Relaxed point defects in AgTeO3 (P21/c)

Each is one defect in a periodic cell, named by the atoms that it adds and removes. Nearby atoms may have rearranged, and its site needn't be the most stable one. Unless it was free, the lattice is the bulk crystal's, which may come from another functional.

One O vacancy (Ag16O47Te16, charge -4), loosely relaxed in r2SCAN:
79
Lattice="6.5156 -6.9584 0.0153 6.5156 6.9584 0.0153 -0.2012 0 13.3142" pbc="T T T"
O 4.585 4.811 0.031
O 4.199 -2.001 0.292
O 4.399 0.702 0.432
O 10.711 0.474 0.473
Ag 6.54 4.747 0.896
O 6.832 -5.154 1.126
Ag 6.127 -2.448 1.142
Te 9.643 -1.056 1.171
Te 3.087 -0.772 1.33
O 8.519 4.591 1.773
Te 8.886 2.387 1.917
O 7.025 2.469 1.875
Te 8.379 -4.636 2.032
O 8.611 0.405 2.144
O 7.887 -2.831 2.279
Ag 6.319 0.306 2.274
O 10.98 -1.107 2.626
Ag 12.823 0.13 2.566
O 4.585 -0.967 2.751
O 7.573 -5.17 3.695
O 8.491 2.447 4.075
Ag 6.66 3.747 4.177
Ag 6.672 -3.26 4.495
O 4.26 -3.068 4.497
O 4.421 3.883 4.486
Te 10.644 -1.15 4.687
Te 4.187 -0.999 4.765
O 5.977 5.991 4.775
O 6.024 -1.129 5.001
O 4.608 1.089 5.027
O 10.968 1.261 4.952
Te 3.174 2.444 5.355
Te 9.766 2.587 5.48
Ag 6.615 1.229 5.797
Ag 6.434 -5.8 5.978
O 8.575 -2.774 6.212
O 8.674 4.081 6.241
O 8.684 1.332 6.49
O 2.065 1.188 6.574
O 10.763 -1.286 6.838
O 4.231 -1.237 6.995
O 4.121 2.886 7.016
O 4.237 -3.992 7.146
Ag 6.4 -1.284 7.577
Ag 6.295 5.716 7.72
Te 9.614 -2.516 7.79
Te 3.132 -2.504 7.903
O 1.888 -1.214 8.485
O 8.463 -1.171 8.485
O 6.96 1.005 8.5
O 6.923 -5.945 8.65
Te 2.279 1.127 8.568
Te 8.816 1.106 8.606
O 8.535 -3.837 8.756
O 8.573 3.107 8.8
Ag 6.117 3.017 9.129
O 4.394 4.486 9.15
Ag 6.155 -3.857 9.288
O 4.348 -2.463 9.381
O 8.412 1.209 10.639
O 1.938 1.241 10.711
Ag 0.181 -0.268 10.885
Ag 6.565 -0.211 11.027
O 10.767 -0.308 11.112
O 4.176 -0.29 11.156
O 5.958 4.541 11.228
Te 10.617 -2.354 11.409
O 4.493 2.325 11.443
Te 3.918 -2.239 11.494
O 4.312 -4.624 11.611
O 5.763 -2.37 11.595
Te 9.642 0.953 12.094
Ag 6.556 -4.586 12.166
Te 3.178 1.136 12.164
Ag 6.445 2.331 12.478
O 8.492 -0.504 12.582
O 2.03 -0.344 12.795
O 2.262 2.559 12.998
O 8.551 2.219 13.131

One O vacancy (Ag16O47Te16, charge +1, atomic moments summing to 0.7 μB), loosely relaxed in r2SCAN:
79
Lattice="6.5156 -6.9584 0.0153 6.5156 6.9584 0.0153 -0.2012 0 13.3142" pbc="T T T"
O 4.246 -2.183 0.202
O 10.779 -2.2 0.229
O 4.223 0.57 0.472
O 10.791 0.571 0.514
Ag 6.456 -2.122 0.741
Ag 6.365 4.634 0.935
Te 3.147 -0.954 1.206
Te 9.692 -0.946 1.236
O 8.442 4.671 1.748
O 8.471 -2.28 1.761
O 6.996 -4.45 1.93
Te 2.34 2.384 1.928
O 6.984 2.431 1.898
Te 8.841 2.394 1.958
Ag 6.197 -6.649 2.136
O 2.056 0.392 2.116
O 8.647 0.378 2.197
O 4.373 -1.028 2.645
Ag 6.322 0.244 2.606
O 10.953 -1.051 2.654
Ag 6.497 -2.934 3.623
O 8.468 -4.613 4.121
O 8.437 2.447 4.082
Ag 6.37 3.433 4.087
O 4.238 -3.096 4.528
O 4.21 3.859 4.512
Te 4.036 -1.091 4.791
O 5.893 -1.018 4.752
Te 10.539 -1.026 4.803
O 5.884 5.908 4.814
Ag 6.792 -5.94 4.86
O 10.898 1.174 4.905
O 4.44 1.191 4.983
Te 3.22 2.53 5.505
Te 9.722 2.53 5.495
Ag 6.512 1.109 5.873
O 8.663 -2.94 6.272
O 8.643 4.054 6.273
O 2.158 1.244 6.548
O 8.646 1.28 6.513
O 4.262 -1.301 6.887
O 10.753 -1.269 6.88
Ag 6.616 5.415 7.008
O 4.205 -4.056 7.139
O 4.248 2.936 7.143
Ag 6.324 -1.25 7.732
Te 3.175 -2.549 7.895
Te 9.69 -2.513 7.89
O 1.924 -1.174 8.379
O 8.449 -1.219 8.478
O 6.958 1.036 8.546
Te 2.436 1.015 8.551
Te 8.819 1.1 8.608
O 8.654 -3.9 8.844
O 8.608 3.112 8.879
Ag 6.262 3.245 9.152
O 4.405 -2.391 9.329
O 4.413 4.55 9.312
Ag 7.077 -3.133 10.077
Ag 6.294 -0.04 10.636
O 8.372 1.042 10.717
O 1.775 1.074 10.697
Ag 6.652 6.526 11.097
O 4.077 -0.369 11.16
O 10.707 -0.362 11.234
Te 3.915 -2.399 11.405
Te 10.457 -2.362 11.431
O 5.794 4.467 11.508
O 4.312 -4.659 11.646
O 5.776 -2.361 11.588
O 4.26 2.289 11.599
Te 3.041 0.962 12.134
Te 9.595 0.948 12.162
Ag 6.36 2.258 12.456
Ag 6.294 -4.814 12.611
O 1.959 -0.556 12.849
O 8.514 -0.565 12.886
O 1.934 2.202 13.159
O 8.484 2.18 13.157

One O vacancy (Ag16O47Te16, charge -1, atomic moments summing to 0.9 μB), loosely relaxed in r2SCAN:
79
Lattice="6.5156 -6.9584 0.0153 6.5156 6.9584 0.0153 -0.2012 0 13.3142" pbc="T T T"
O 10.933 -2.214 0.141
O 4.194 -2.073 0.273
O 4.324 0.664 0.408
O 10.766 0.555 0.492
Ag 6.471 4.671 0.824
Ag 6.19 -2.391 1.074
Te 9.734 -0.949 1.234
Te 3.071 -0.868 1.308
O 7.18 -5.262 1.689
O 8.462 4.501 1.714
O 8.182 -2.727 1.817
Te 2.349 2.472 1.788
O 6.974 2.415 1.944
Te 8.845 2.381 1.912
O 8.565 0.35 2.163
Ag 6.192 0.347 2.369
O 4.551 -1.113 2.714
O 11.049 -0.967 2.692
Ag 6.637 -6.712 3.154
Ag 6.505 3.821 3.809
O 8.421 -4.553 4.003
O 8.499 2.442 4.087
Ag 6.754 -3.059 4.315
O 4.196 3.895 4.421
O 4.328 -3.102 4.556
Te 4.113 -1.097 4.743
Te 10.58 -1.046 4.723
O 4.415 1.23 4.811
O 5.939 5.918 4.821
O 5.956 -1.007 4.942
O 10.975 1.22 5.002
Ag 6.617 1.265 5.392
Te 3.193 2.539 5.399
Te 9.737 2.56 5.512
Ag 6.442 -5.638 5.999
O 8.629 -2.905 6.163
O 8.662 4.07 6.233
O 2.129 1.296 6.431
O 8.621 1.311 6.48
O 10.741 -1.273 6.834
O 4.199 -1.272 6.933
O 4.198 2.935 7.044
O 4.202 -4.037 7.168
Ag 6.311 -1.18 7.603
Ag 6.279 5.742 7.733
Te 9.641 -2.515 7.818
Te 3.105 -2.517 7.899
O 8.413 -1.191 8.363
O 6.939 -5.895 8.497
O 1.887 -1.186 8.462
O 6.911 1.007 8.549
Te 2.28 1.115 8.571
Te 8.76 1.104 8.572
O 8.58 -3.835 8.772
O 8.539 3.108 8.822
Ag 6.206 -3.763 9.181
Ag 6.127 3.044 9.244
O 4.382 4.56 9.21
O 4.345 -2.464 9.352
O 8.373 1.076 10.696
O 1.882 1.164 10.654
Ag 6.614 -0.414 10.903
Ag 0.101 -0.277 10.961
O 4.156 -0.36 11.12
O 10.736 -0.349 11.182
Te 10.516 -2.366 11.412
O 5.859 4.503 11.361
Te 3.911 -2.324 11.468
O 4.356 2.296 11.46
O 4.296 -4.654 11.646
O 5.761 -2.445 11.578
Te 9.613 0.936 12.133
Te 3.139 0.99 12.104
Ag 6.406 2.233 12.325
Ag 6.386 -4.692 12.497
O 8.535 -0.586 12.765
O 1.971 -0.432 12.752
O 2.097 2.399 13.03
O 8.462 2.157 13.146

One O vacancy (Ag16O47Te16, charge -3, atomic moments summing to 1 μB), loosely relaxed in r2SCAN:
79
Lattice="6.5156 -6.9584 0.0153 6.5156 6.9584 0.0153 -0.2012 0 13.3142" pbc="T T T"
O 4.168 -2.028 0.257
O 4.38 0.693 0.405
O 10.734 0.525 0.459
Ag 6.516 4.748 0.897
Ag 6.123 -2.437 1.047
Te 9.705 -1.012 1.19
O 6.946 -5.46 1.251
Te 3.08 -0.795 1.312
O 8.498 4.599 1.787
Te 8.525 -4.683 1.939
Te 8.873 2.4 1.913
O 7.01 2.469 1.897
O 7.842 -2.955 2.14
O 8.623 0.422 2.148
Ag 6.323 0.287 2.26
O 11.113 -0.977 2.606
O 4.582 -1.005 2.698
Ag 6.294 -6.612 2.955
O 7.711 -5.199 3.718
O 8.507 2.452 4.074
Ag 6.61 3.663 4.139
Ag 6.732 -3.246 4.432
O 4.417 3.909 4.444
O 4.302 -3.088 4.501
Te 10.647 -1.135 4.691
Te 4.202 -1.032 4.736
O 5.995 6.025 4.77
O 6.043 -1.122 4.937
O 4.597 1.09 5.01
O 10.984 1.254 4.973
Te 3.174 2.431 5.336
Te 9.77 2.588 5.484
Ag 6.602 1.204 5.814
Ag 6.356 -5.691 6.179
O 8.589 -2.791 6.171
O 8.686 4.084 6.233
O 8.689 1.331 6.491
O 2.073 1.214 6.558
O 10.78 -1.282 6.787
O 4.251 -1.249 6.956
O 4.13 2.9 6.991
O 4.248 -4.004 7.146
Ag 6.381 -1.262 7.603
Te 9.619 -2.508 7.757
Ag 6.295 5.697 7.762
Te 3.147 -2.5 7.888
O 8.459 -1.157 8.415
O 1.912 -1.196 8.464
O 6.955 1.032 8.494
O 6.933 -5.925 8.618
Te 2.293 1.137 8.559
Te 8.811 1.117 8.597
O 8.549 -3.824 8.737
O 8.589 3.122 8.81
O 4.393 4.532 9.116
Ag 6.124 3.023 9.198
Ag 6.197 -3.814 9.314
O 4.37 -2.439 9.358
O 8.378 1.171 10.655
O 1.906 1.271 10.707
Ag 0.166 -0.253 10.892
Ag 6.561 -0.24 11.039
O 4.162 -0.286 11.124
O 10.751 -0.29 11.107
O 5.931 4.546 11.207
Te 10.591 -2.317 11.386
Te 3.9 -2.243 11.464
O 4.418 2.351 11.481
O 4.282 -4.614 11.606
O 5.748 -2.385 11.588
Te 9.616 0.959 12.103
Te 3.148 1.095 12.145
Ag 6.414 -4.654 12.386
Ag 6.409 2.34 12.462
O 8.516 -0.532 12.644
O 2.01 -0.381 12.755
O 8.509 2.209 13.127
O 2.157 2.488 13.065
O 4.361 4.833 13.322

One interstitial Ag atom (Ag17O48Te16, charge +1), loosely relaxed in r2SCAN:
81
Lattice="6.5156 -6.9584 0.0153 6.5156 6.9584 0.0153 -0.2012 0 13.3142" pbc="T T T"
O 4.35 -2.156 0.237
O 10.784 -2.214 0.196
Ag 6.585 0.502 0.378
O 10.868 0.539 0.465
O 4.324 0.612 0.478
Ag 6.389 4.619 0.943
Ag 6.426 -2.307 0.992
Te 3.237 -0.923 1.235
Te 9.773 -0.941 1.222
O 8.513 -2.235 1.793
O 7.064 2.432 1.834
O 8.515 4.689 1.761
O 7.032 -4.486 1.881
Te 2.372 2.395 1.922
Te 8.911 2.482 1.943
O 2.163 0.396 2.16
O 8.786 0.414 2.21
Ag 6.268 -6.567 2.559
O 11.036 -1.101 2.63
O 4.479 -1.013 2.67
Ag 6.874 -0.113 3.18
O 8.459 -4.545 4.049
O 8.439 2.429 4.055
Ag 6.557 -3.253 4.177
Ag 6.647 3.825 4.22
O 4.223 -3.089 4.518
O 4.257 3.845 4.532
Te 4.004 -1.074 4.77
Te 10.56 -1.107 4.778
O 5.895 5.936 4.841
O 5.867 -1.063 4.904
O 4.409 1.184 4.975
O 10.904 1.2 4.958
Te 3.178 2.529 5.472
Te 9.692 2.54 5.489
Ag 6.486 -5.761 5.743
Ag 6.421 1.307 5.914
O 8.599 -2.918 6.199
O 8.598 4.045 6.215
O 2.066 1.292 6.468
O 8.577 1.298 6.497
O 4.149 -1.279 6.877
O 10.661 -1.283 6.872
O 4.147 -4.036 7.144
O 4.152 2.918 7.14
Ag 6.264 -1.246 7.611
Ag 6.26 5.769 7.602
Te 3.053 -2.525 7.874
Te 9.559 -2.532 7.872
O 1.835 -1.198 8.417
O 8.353 -1.196 8.42
O 6.887 -5.947 8.553
O 6.894 1.004 8.558
Te 2.226 1.088 8.569
Te 8.752 1.096 8.576
O 8.515 -3.86 8.823
O 8.504 3.095 8.818
Ag 6.073 3.114 8.964
Ag 6.111 -3.859 9.167
O 4.313 -2.427 9.302
O 4.318 4.531 9.273
O 1.844 1.048 10.705
Ag 6.552 -0.342 10.772
O 8.361 1.112 10.751
Ag 6.46 6.694 10.759
O 4.185 -0.356 11.179
O 10.606 -0.381 11.156
Te 3.968 -2.368 11.423
Te 10.422 -2.415 11.409
O 5.764 4.583 11.438
O 4.369 -4.672 11.549
O 5.821 -2.435 11.451
O 4.331 2.32 11.548
Ag 6.726 2.605 11.801
Te 3.119 0.975 12.11
Te 9.666 0.97 12.145
Ag 6.463 -4.665 12.346
O 2.071 -0.542 12.879
O 8.493 -0.489 12.931
O 2.03 2.209 13.123
O 8.617 2.253 13.138

One interstitial Ag atom (Ag17O48Te16, charge -1), loosely relaxed in r2SCAN:
81
Lattice="6.5156 -6.9584 0.0153 6.5156 6.9584 0.0153 -0.2012 0 13.3142" pbc="T T T"
O 4.261 -2.182 0.161
O 10.865 -2.132 0.213
O 4.369 0.579 0.449
O 10.812 0.624 0.464
Ag 6.348 -2.357 0.932
Te 3.271 -0.889 1.219
Te 9.738 -0.899 1.156
Ag 6.345 4.966 1.441
O 7.016 2.603 1.572
O 7.02 -4.587 1.697
O 8.481 -2.22 1.703
Te 8.851 2.486 1.838
O 8.561 4.731 1.804
Te 2.353 2.476 1.947
O 8.649 0.413 2.11
O 2.32 0.429 2.271
O 4.599 -1.13 2.571
O 10.95 -1.022 2.607
Ag 5.707 1.624 2.873
Ag 6.429 -6.442 3.016
Ag 7.318 -0.689 3.499
O 8.279 -4.273 3.916
Ag 6.178 -3.724 3.979
O 8.287 2.392 3.979
O 4.056 -3.211 4.303
Ag 6.658 3.928 4.418
O 4.33 3.944 4.527
Te 4.133 -1.058 4.621
O 4.743 0.808 4.579
Te 10.517 -1.106 4.759
O 5.865 6.089 4.781
O 5.938 -1.499 4.934
O 10.788 1.195 4.956
Te 9.57 2.555 5.404
Te 3.079 2.519 5.451
Ag 6.427 1.129 5.885
O 8.52 4.074 6.144
Ag 6.159 -5.637 6.155
O 8.603 -2.882 6.219
O 8.514 1.328 6.472
O 1.761 1.357 6.623
O 4.102 -1.207 6.842
O 10.67 -1.249 6.857
O 4.095 -3.979 7.02
O 4.136 2.953 7.292
Ag 6.261 -1.305 7.552
Ag 6.206 5.746 7.689
Te 3.021 -2.476 7.793
Te 9.573 -2.518 7.883
O 1.78 -1.196 8.385
O 8.352 -1.162 8.389
O 6.878 1.015 8.555
Te 8.738 1.12 8.572
Te 2.127 1.163 8.567
O 6.78 -5.931 8.749
O 8.499 3.121 8.759
O 8.451 -3.797 8.867
Ag 6.062 3.122 9.099
Ag 6.054 -3.814 9.22
O 4.271 -2.395 9.236
O 4.299 4.655 9.305
Ag 6.462 -0.295 10.654
O 8.39 1.088 10.679
O 1.808 1.12 10.79
Ag 6.639 6.502 10.771
O 4.095 -0.364 11.149
O 10.713 -0.353 11.177
Te 3.907 -2.358 11.382
O 5.764 -2.402 11.401
Te 10.492 -2.362 11.425
O 5.827 4.495 11.416
O 4.356 -4.643 11.515
O 4.362 2.274 11.514
Te 3.118 0.999 12.139
Te 9.669 0.982 12.091
Ag 6.519 -4.587 12.283
Ag 6.46 2.29 12.298
O 8.55 -0.508 12.823
O 2.015 -0.475 12.942
O 2.125 2.306 13.12
O 8.589 2.262 13.069

One interstitial Ag atom (Ag17O48Te16, charge -3), loosely relaxed in r2SCAN:
81
Lattice="6.5156 -6.9584 0.0153 6.5156 6.9584 0.0153 -0.2012 0 13.3142" pbc="T T T"
O 4.634 4.722 0.053
O 4.319 -2.142 0.182
O 4.41 0.593 0.444
O 10.774 0.4 0.47
Ag 6.714 4.947 0.61
Ag 6.298 -2.324 1.039
O 6.826 -4.756 1.188
Te 9.741 -1.152 1.193
Te 3.299 -0.843 1.231
O 7.072 2.412 1.649
O 2.108 -2.273 1.731
Te 8.923 2.301 1.891
Te 8.38 -4.438 2.183
O 8.71 0.371 2.175
O 2.219 0.279 2.26
Ag 5.914 -6.346 2.378
O 7.882 -2.574 2.489
O 11.105 -1.103 2.681
O 4.551 -0.998 2.67
Ag 6.644 -0.034 2.889
Ag 5.869 3.087 3.25
Ag 7.469 5.498 3.589
O 7.47 -4.999 3.777
O 8.353 2.467 3.951
Ag 6.494 -3.199 4.526
O 4.086 -3.03 4.463
O 4.457 3.903 4.59
Te 10.667 -1.137 4.745
Te 3.997 -0.982 4.785
O 5.859 -1.086 4.935
O 10.847 1.297 4.854
O 5.968 6.116 5.031
O 4.426 1.069 5.094
Te 3.013 2.456 5.416
Te 9.598 2.575 5.391
Ag 6.451 1.308 5.798
Ag 6.211 -5.583 6.157
O 8.52 4.058 6.201
O 8.44 -2.781 6.328
O 8.537 1.317 6.396
O 1.946 1.206 6.542
O 4.093 -1.26 6.872
O 10.642 -1.279 6.902
O 4.114 -4.022 7.052
O 4.006 2.873 7.057
Ag 6.353 -1.291 7.452
Ag 6.237 5.684 7.666
Te 3.029 -2.557 7.838
Te 9.538 -2.533 7.871
O 1.823 -1.243 8.445
O 6.893 0.956 8.489
O 6.873 -5.964 8.636
O 8.387 -1.205 8.597
Te 8.747 1.044 8.566
Te 2.227 1.071 8.56
O 8.514 3.061 8.79
O 8.514 -3.889 8.864
Ag 6.08 2.995 9.081
Ag 6.187 -3.769 9.192
O 4.356 4.453 9.196
O 4.302 -2.459 9.258
O 8.445 1.08 10.605
O 1.929 0.977 10.678
Ag 6.586 6.62 10.78
Ag 6.607 -0.323 11.009
O 10.769 -0.439 11.113
O 4.204 -0.413 11.173
O 5.957 4.434 11.243
O 5.802 -2.496 11.413
Te 3.953 -2.382 11.413
O 4.52 2.184 11.396
Te 4.097 4.487 11.407
O 4.364 -4.75 11.546
Ag 6.613 -4.666 12.123
Te 9.677 0.855 12.077
Te 3.197 1.015 12.112
Ag 6.487 2.25 12.443
O 8.537 -0.592 12.635
O 2.082 -0.478 12.895
O 2.282 2.415 12.907
O 8.625 2.145 13.085

One interstitial Ag atom (Ag17O48Te16, charge -2, atomic moments summing to 0.9 μB), loosely relaxed in r2SCAN:
81
Lattice="6.5156 -6.9584 0.0153 6.5156 6.9584 0.0153 -0.2012 0 13.3142" pbc="T T T"
O 4.581 4.719 0.074
O 4.285 -2.145 0.206
O 10.783 0.4 0.486
O 4.413 0.592 0.458
Ag 6.697 4.894 0.576
Ag 6.405 -2.212 0.853
O 6.784 -4.691 1.106
Te 9.742 -1.149 1.209
Te 3.286 -0.824 1.242
O 7.083 2.423 1.689
O 2.083 -2.222 1.769
Te 8.937 2.298 1.916
Te 8.362 -4.457 2.081
O 8.705 0.374 2.187
O 2.207 0.358 2.258
Ag 5.761 -6.164 2.474
O 7.83 -2.524 2.503
O 11.108 -1.083 2.676
O 4.535 -0.993 2.674
Ag 6.529 0.1 2.709
Ag 5.871 3.076 3.299
Ag 7.377 5.542 3.503
O 7.326 -4.878 3.664
O 8.414 2.458 3.977
Ag 6.609 -3.019 4.338
O 4.19 -3.058 4.51
O 4.386 3.867 4.56
Te 10.646 -1.153 4.759
Te 4.031 -1.005 4.81
O 5.906 -1.074 4.905
O 10.89 1.266 4.888
O 5.957 6.045 5.024
O 4.482 1.043 5.105
Te 3.047 2.424 5.4
Te 9.651 2.569 5.421
Ag 6.504 1.255 5.818
Ag 6.276 -5.601 6.096
O 8.578 4.05 6.216
O 8.478 -2.843 6.257
O 8.586 1.309 6.432
O 1.957 1.169 6.554
O 4.146 -1.276 6.896
O 10.647 -1.313 6.882
O 4.025 2.844 7.044
O 4.153 -4.04 7.09
Ag 6.25 5.669 7.649
Ag 6.283 -1.262 7.654
Te 9.529 -2.571 7.84
Te 3.063 -2.571 7.866
O 1.844 -1.26 8.443
O 8.377 -1.226 8.525
O 6.914 0.972 8.503
O 6.881 -6.005 8.644
Te 2.237 1.045 8.556
Te 8.769 1.039 8.58
O 8.494 -3.913 8.819
O 8.544 3.05 8.817
Ag 6.097 3.011 9.099
Ag 6.141 -3.875 9.234
O 4.333 4.433 9.191
O 4.328 -2.459 9.29
O 8.417 1.037 10.643
O 1.923 1.008 10.704
Ag 6.586 6.594 10.752
Ag 6.601 -0.351 10.999
O 10.745 -0.449 11.127
O 4.191 -0.416 11.198
O 5.928 4.443 11.276
Te 3.94 -2.391 11.443
O 4.514 2.195 11.417
Te 4.064 4.48 11.401
O 4.339 -4.753 11.546
O 5.793 -2.491 11.473
Ag 6.606 -4.71 12.06
Te 9.665 0.846 12.097
Te 3.195 1.019 12.123
Ag 6.503 2.242 12.413
O 8.54 -0.619 12.7
O 2.066 -0.462 12.918
O 2.287 2.407 12.957
O 8.615 2.129 13.11

One interstitial Te atom (Ag16O48Te17, charge +2), loosely relaxed in r2SCAN:
81
Lattice="6.5156 -6.9584 0.0153 6.5156 6.9584 0.0153 -0.2012 0 13.3142" pbc="T T T"
O 10.846 -2.245 0.174
O 4.298 -2.124 0.282
O 10.985 0.526 0.46
Te 6.476 0.633 0.456
O 4.432 0.706 0.519
Ag 6.484 4.711 0.688
Ag 6.462 -2.355 0.885
Te 9.903 -0.956 1.237
Te 3.169 -0.964 1.306
O 7.023 2.239 1.696
O 8.419 4.64 1.747
O 7.059 -4.399 1.888
O 8.628 -2.213 1.851
Te 8.95 2.41 1.955
Te 2.397 2.459 1.967
O 2.159 0.419 2.182
O 8.917 0.416 2.248
Ag 6.268 -6.448 2.636
O 11.152 -1.094 2.643
O 4.388 -1.067 2.729
Ag 6.961 -0.53 3.132
O 8.462 -4.503 4.046
O 8.361 2.438 4.033
Ag 6.451 -3.362 4.198
Ag 6.7 3.918 4.388
O 4.165 -3.095 4.535
O 4.278 3.848 4.56
Te 3.972 -1.062 4.819
Te 10.559 -1.104 4.785
O 5.889 5.984 4.897
O 5.838 -1.082 4.951
O 4.391 1.181 4.99
O 10.849 1.214 4.957
Te 3.177 2.542 5.481
Te 9.632 2.542 5.5
Ag 6.42 -5.732 5.831
Ag 6.421 1.278 5.846
O 8.585 -2.91 6.189
O 8.557 4.051 6.234
O 2.049 1.305 6.463
O 8.521 1.309 6.504
O 4.129 -1.277 6.926
O 10.633 -1.276 6.868
O 4.108 -4.043 7.159
O 4.127 2.923 7.161
Ag 6.269 -1.248 7.566
Ag 6.243 5.768 7.606
Te 3.033 -2.53 7.903
Te 9.526 -2.521 7.868
O 8.331 -1.185 8.423
O 6.858 -5.947 8.52
O 1.818 -1.203 8.452
Te 2.197 1.103 8.548
O 6.896 0.991 8.637
Te 8.753 1.103 8.612
O 8.47 -3.85 8.808
Ag 6.049 3.122 8.833
O 8.483 3.095 8.847
Ag 6.061 -3.857 9.069
O 4.3 -2.441 9.342
O 4.293 4.536 9.261
Ag 6.488 -0.383 10.562
O 1.776 1.046 10.712
Ag 6.517 6.576 10.707
O 8.436 1.127 10.779
O 10.675 -0.38 11.155
O 4.161 -0.327 11.222
Te 3.958 -2.37 11.449
Te 10.425 -2.421 11.363
O 4.24 2.347 11.428
O 5.775 4.516 11.406
O 4.418 -4.635 11.542
O 5.809 -2.36 11.538
Ag 6.73 2.511 11.594
Te 3.078 1.024 12.073
Ag 6.527 -4.639 12.242
Te 9.754 0.978 12.154
O 2.101 -0.471 12.945
O 8.581 -0.46 12.987
O 2.056 2.25 13.137
O 8.739 2.252 13.205

One interstitial Te atom (Ag16O48Te17, charge +4), loosely relaxed in r2SCAN:
81
Lattice="6.5156 -6.9584 0.0153 6.5156 6.9584 0.0153 -0.2012 0 13.3142" pbc="T T T"
O 10.739 -2.239 0.199
O 4.25 -2.251 0.308
O 4.253 0.496 0.505
O 10.786 0.528 0.506
Ag 6.342 -2.215 1.062
Ag 6.215 4.379 1.118
Te 9.646 -0.975 1.211
Te 3.145 -1.007 1.274
O 7.002 -4.528 1.769
O 8.459 -2.332 1.761
Te 2.337 2.385 1.821
O 8.431 4.631 1.821
Te 8.864 2.342 1.938
O 7.003 2.395 1.922
O 2.095 0.364 2.145
O 8.616 0.34 2.185
Ag 6.285 -6.719 2.268
Ag 6.214 0.325 2.519
O 10.94 -1.061 2.607
O 4.388 -1.049 2.739
Ag 6.666 3.937 3.927
O 8.452 -4.392 3.962
Ag 6.746 -2.773 3.992
O 8.424 2.461 4.102
O 4.377 3.965 4.452
O 4.192 -3.047 4.578
Te 10.611 -0.923 4.696
O 5.955 6.08 4.671
Te 3.974 -1.074 4.79
O 4.411 1.272 4.791
Ag 6.623 -5.54 4.939
O 10.9 1.243 4.872
O 5.822 -0.979 4.967
Te 3.278 2.672 5.285
Ag 6.554 1.335 5.521
Te 9.692 2.549 5.506
O 8.755 -2.814 6.135
O 2.113 1.41 6.3
O 8.616 4.078 6.398
O 8.611 1.3 6.501
Ag 6.491 4.651 6.682
O 10.953 -1.311 6.817
O 4.221 -4.066 7.127
O 4.049 -1.203 7.062
O 4.162 2.826 7.111
Ag 6.323 -1.006 7.399
Te 9.754 -2.42 7.785
Te 3.228 -2.642 7.998
Te 2.602 1.341 8.149
O 7.17 -6.056 8.374
O 8.471 -1.202 8.383
O 6.939 0.964 8.587
Te 8.797 1.064 8.61
O 8.63 -3.829 8.688
O 1.99 -1.29 8.858
O 8.595 3.061 8.913
Ag 6.097 2.95 9.201
O 4.444 4.519 9.237
O 4.458 -2.574 9.416
Ag 6.783 -2.942 9.621
Te 0.579 -0.396 9.744
O 1.778 0.838 10.635
O 8.384 0.992 10.71
Ag 6.404 -0.202 10.805
O 4.131 -0.458 11.182
O 10.755 -0.385 11.281
Te 10.457 -2.399 11.417
Te 3.941 -2.509 11.491
O 4.246 2.204 11.475
O 5.793 4.429 11.494
O 4.327 -4.692 11.637
O 5.799 -2.463 11.625
Te 3.131 0.852 12.143
Te 9.597 0.927 12.155
Ag 6.406 2.274 12.34
Ag 6.356 -4.583 12.574
Ag 6.233 6.559 12.759
O 1.985 -0.633 12.862
O 8.507 -0.587 12.857
O 1.988 2.123 13.023
O 8.5 2.162 13.159

One interstitial Te atom (Ag16O48Te17, charge -2), loosely relaxed in r2SCAN:
81
Lattice="6.5156 -6.9584 0.0153 6.5156 6.9584 0.0153 -0.2012 0 13.3142" pbc="T T T"
O 4.526 -2.268 0.121
O 10.858 -2.19 0.16
O 10.889 0.529 0.413
O 4.381 0.575 0.437
Ag 6.563 4.757 0.503
Ag 6.674 -2.22 0.563
Te 9.825 -0.951 1.225
Te 3.389 -1.011 1.308
O 7.129 2.04 1.576
O 8.411 4.317 1.562
O 8.575 -2.249 1.729
O 6.888 -4.458 1.81
Te 8.998 2.467 1.778
Te 2.209 2.326 1.969
O 8.87 0.338 2.242
O 2.014 0.407 2.218
Ag 12.913 0.045 2.428
O 11.05 -1.062 2.689
Ag 6.876 -0.303 2.766
Te 5.659 2.829 2.816
O 4.866 -0.886 2.984
O 8.631 2.584 3.889
Ag 7.22 4.681 4.014
O 8.242 -4.535 4.146
Ag 6.687 -2.879 4.196
O 4.351 -3.047 4.632
O 4.01 3.869 4.58
Te 4.131 -0.975 4.816
Te 10.478 -1.035 4.836
O 10.869 1.212 5.005
O 4.181 1.194 5.12
Ag 6.555 1.469 5.095
O 5.781 6.024 5.1
O 5.931 -0.925 5.331
Te 9.689 2.615 5.449
Te 2.978 2.545 5.552
Ag 6.309 -5.565 5.958
O 8.547 4.097 6.167
O 8.404 -2.911 6.324
O 8.492 1.383 6.366
O 1.88 1.334 6.588
O 10.454 -1.237 6.938
O 3.97 -1.169 7.02
O 4.055 -4.017 7.162
O 4.011 2.958 7.176
Ag 6.153 -1.223 7.712
Ag 6.104 5.808 7.657
Te 2.95 -2.498 7.881
Te 9.436 -2.54 7.953
O 1.678 -1.236 8.502
O 6.812 1.003 8.523
Te 8.658 1.117 8.483
O 8.264 -1.226 8.597
O 6.783 -5.961 8.677
Te 2.124 1.042 8.658
O 8.39 3.087 8.774
O 8.46 -3.891 8.948
Ag 6.001 3.064 9.08
Ag 6.056 -3.835 9.205
O 4.195 -2.466 9.3
O 4.263 4.521 9.288
O 8.389 0.993 10.644
Ag 6.536 -0.41 10.673
O 1.811 0.966 10.76
Ag 6.603 6.464 10.974
O 10.675 -0.481 11.144
O 4.169 -0.439 11.17
O 5.839 -2.529 11.308
Te 10.413 -2.472 11.412
O 5.761 4.379 11.407
O 4.393 -4.793 11.463
Te 3.975 -2.433 11.453
O 4.282 2.214 11.514
Te 9.66 0.887 12.059
Te 3.112 0.876 12.167
Ag 6.394 2.082 12.38
Ag 6.373 -4.835 12.498
O 2.09 -0.633 12.895
O 8.569 -0.55 12.886
O 8.625 2.214 12.999
O 2.007 2.135 13.147
